Relaxed structures: Cmcm KCuO2(110) on P63/mmc MoS2(0001)

1 cell of KCuO2(110) on 4 of MoS2(0001), with [001] along [1-100]; the film is strained by +2.7% and +1.7% in the plane and −3.3% along its normal. The learned potential PET-MAD placed the film on the substrate, for up to three pairs of terminations. DFT then relaxed up to 6 Å on each side of the interface, with the rest of the substrate held and the rest of the film rigid, and the same atoms of each slab alone.

The interface (12 Cu, 12 K, 16 Mo, 24 O and 32 S atoms), relaxed in r2SCAN+rVV10:
96
Lattice="0 5.4989 0 -6.3495 0 0 0 0 60.48" pbc="T T F"
S -4.763 0.918 7.2
S -1.589 0.918 7.2
S -3.176 3.667 7.2
S -0.001 3.667 7.2
Mo -3.177 1.833 8.755
Mo -0.002 1.833 8.755
Mo -4.764 4.583 8.755
Mo -1.59 4.583 8.755
S -4.764 0.918 10.311
S -1.589 0.918 10.311
S -3.177 3.668 10.311
S -0.002 3.668 10.311
S -3.175 1.833 13.361
S 0 1.833 13.361
S -4.762 4.582 13.361
S -1.587 4.582 13.361
Mo -4.762 0.916 14.917
Mo -1.587 0.916 14.917
Mo -3.175 3.666 14.917
Mo 0 3.666 14.917
S -3.175 1.833 16.472
S 0 1.833 16.472
S -4.762 4.582 16.472
S -1.587 4.582 16.472
S -4.762 0.916 19.562
S -1.587 0.916 19.562
S -3.175 3.666 19.562
S 0 3.666 19.562
Mo -3.175 1.833 21.118
Mo 0 1.833 21.118
Mo -4.762 4.582 21.118
Mo -1.587 4.582 21.118
S -4.762 0.916 22.674
S -1.587 0.916 22.674
S -3.175 3.666 22.674
S 0 3.666 22.674
S -3.176 1.839 25.776
S -0.002 1.836 25.768
S -4.764 4.59 25.773
S -1.59 4.59 25.771
Mo -4.768 0.929 27.33
Mo -1.585 0.926 27.331
Mo -3.175 3.671 27.328
Mo -0.005 3.664 27.324
S -3.175 1.838 28.895
S -0.003 1.841 28.894
S -4.778 4.59 28.872
S -1.578 4.589 28.875
K -3.183 4.312 31.614
O -1.116 0.221 32.197
O -1.115 2.935 32.195
Cu -6.285 1.578 32.484
Cu -6.319 4.328 32.47
O -5.136 0.185 32.806
O -5.137 2.971 32.808
K -3.006 1.576 33.616
K -5.021 4.334 35.286
O -2.847 0.233 36.017
O -2.847 2.936 36.014
Cu -1.69 1.586 36.443
Cu -1.735 4.332 36.411
O -0.582 0.197 36.854
O -0.577 2.992 36.85
K -4.723 1.577 37.55
K -0.236 4.337 39.2
O -4.379 0.223 39.896
O -4.384 2.926 39.897
Cu -3.227 1.586 40.342
Cu -3.272 4.332 40.311
O -2.114 2.992 40.75
O -2.119 0.197 40.754
K -6.26 1.577 41.449
K -1.773 4.337 43.1
O -5.916 0.223 43.795
O -5.921 2.926 43.796
Cu -4.764 1.586 44.242
Cu -4.809 4.332 44.21
O -3.651 2.992 44.649
O -3.656 0.197 44.653
K -1.448 1.577 45.348
K -3.31 4.337 46.999
O -1.103 0.223 47.694
O -1.109 2.926 47.696
Cu -6.301 1.586 48.141
Cu -6.346 4.332 48.11
O -5.188 2.992 48.549
O -5.193 0.197 48.553
K -3.031 1.588 49.314
K -5.126 4.338 50.945
O -3.024 0.226 51.888
O -3.024 2.95 51.888
Cu -1.856 4.338 52.15
Cu -1.827 1.589 52.156
O -0.665 0.199 52.372
O -0.664 2.98 52.368
K -4.96 1.585 53.174

The strained slab of Cmcm KCuO2(110) alone (12 Cu, 12 K and 24 O atoms), relaxed in r2SCAN+rVV10:
48
Lattice="0 5.4989 0 -6.3495 0 0 0 0 35.84" pbc="T T F"
K -3.193 4.337 7.039
O -1.155 0.225 7.834
O -1.155 2.95 7.834
Cu -6.313 1.588 8.072
Cu -6.343 4.337 8.061
O -5.144 0.195 8.335
O -5.144 2.981 8.335
K -3.041 1.589 9.241
K -5.117 4.342 10.884
O -2.961 0.242 11.658
O -2.962 2.945 11.655
Cu -1.806 1.595 12.089
Cu -1.852 4.341 12.057
O -0.698 0.206 12.5
O -0.694 3.001 12.496
K -4.839 1.586 13.195
K -0.352 4.346 14.846
O -4.495 0.231 15.541
O -4.501 2.935 15.543
Cu -3.343 1.595 15.988
Cu -3.389 4.341 15.957
O -2.235 0.206 16.399
O -2.231 3.001 16.396
K -0.027 1.586 17.095
K -1.889 4.346 18.746
O -6.032 0.231 19.441
O -6.038 2.935 19.442
Cu -4.88 1.595 19.887
Cu -4.926 4.341 19.856
O -3.772 0.206 20.299
O -3.768 3.001 20.295
K -1.564 1.586 20.994
K -3.426 4.346 22.645
O -1.22 0.231 23.34
O -1.225 2.935 23.342
Cu -0.068 1.595 23.787
Cu -0.113 4.341 23.756
O -5.309 0.206 24.198
O -5.305 3.001 24.195
K -3.147 1.597 24.96
K -5.242 4.347 26.591
O -3.14 0.235 27.534
O -3.141 2.959 27.534
Cu -1.944 1.598 27.802
Cu -1.972 4.347 27.796
O -0.782 0.208 28.018
O -0.781 2.989 28.014
K -5.076 1.594 28.819
